Relaxed surfaces of CuTi2 (I4/mmm)

Miller indices refer to the conventional cell with roughly a = 2.9 Å, c = 10.6 Å. A slab's termination, or an adsorbate's site, needn't be the most stable one. Unless it was free, the lattice is the bulk crystal's, which may come from another functional.

A (001) slab with H added as an adsorbate (Cu8HTi16), relaxed in RPBE with the first 16 atoms held:
25
Lattice="5.9301 0 0 0 5.9301 0 0 0 23.8068" pbc="T T F"
Cu 0 0 6.166
Cu 2.965 0 6.166
Cu 0 2.965 6.166
Cu 2.965 2.965 6.166
Ti 1.483 1.483 7.85
Ti 4.448 1.483 7.85
Ti 1.483 4.448 7.85
Ti 4.448 4.448 7.85
Ti 0 0 9.77
Ti 2.965 0 9.77
Ti 0 2.965 9.77
Ti 2.965 2.965 9.77
Cu 1.483 1.483 11.536
Cu 4.448 1.483 11.536
Cu 1.483 4.448 11.536
Cu 4.448 4.448 11.536
Ti 0 0 13.266
Ti 2.965 0 13.276
Ti 0 2.965 13.276
Ti 2.965 2.965 13.284
Ti 1.467 1.467 15.113
Ti 4.463 1.467 15.112
Ti 1.467 4.463 15.112
Ti 4.464 4.464 15.112
H 2.964 2.964 15.346

A (001) slab with H added as an adsorbate (Cu8HTi16), relaxed in RPBE with the first 16 atoms held:
25
Lattice="5.9301 0 0 0 5.9301 0 0 0 23.8068" pbc="T T F"
Cu 0 0 6.166
Cu 2.965 0 6.166
Cu 0 2.965 6.166
Cu 2.965 2.965 6.166
Ti 1.483 1.483 7.85
Ti 4.448 1.483 7.85
Ti 1.483 4.448 7.85
Ti 4.448 4.448 7.85
Ti 0 0 9.77
Ti 2.965 0 9.77
Ti 0 2.965 9.77
Ti 2.965 2.965 9.77
Cu 1.483 1.483 11.536
Cu 4.448 1.483 11.536
Cu 1.483 4.448 11.536
Cu 4.448 4.448 11.536
Ti 0.007 0 13.272
Ti 2.958 0 13.272
Ti 0.013 2.965 13.305
Ti 2.952 2.965 13.305
Ti 4.448 1.478 15.082
Ti 4.448 4.453 15.082
Ti 1.483 1.402 15.191
Ti 1.483 4.528 15.191
H 1.483 0 16.546

A (001) slab with H added as an adsorbate (Cu8HTi16), relaxed in RPBE with the first 16 atoms held:
25
Lattice="5.9301 0 0 0 5.9301 0 0 0 23.8068" pbc="T T F"
Cu 0 0 6.166
Cu 2.965 0 6.166
Cu 0 2.965 6.166
Cu 2.965 2.965 6.166
Ti 1.483 1.483 7.85
Ti 4.448 1.483 7.85
Ti 1.483 4.448 7.85
Ti 4.448 4.448 7.85
Ti 0 0 9.77
Ti 2.965 0 9.77
Ti 0 2.965 9.77
Ti 2.965 2.965 9.77
Cu 1.483 1.483 11.536
Cu 4.448 1.483 11.536
Cu 1.483 4.448 11.536
Cu 4.448 4.448 11.536
Ti 2.969 2.969 13.288
Ti 5.926 2.969 13.288
Ti 2.969 5.926 13.288
Ti 5.926 5.926 13.288
Ti 1.483 1.483 15.148
Ti 4.448 1.483 15.132
Ti 1.483 4.448 15.132
Ti 4.448 4.448 15.081
H 1.483 1.483 16.963
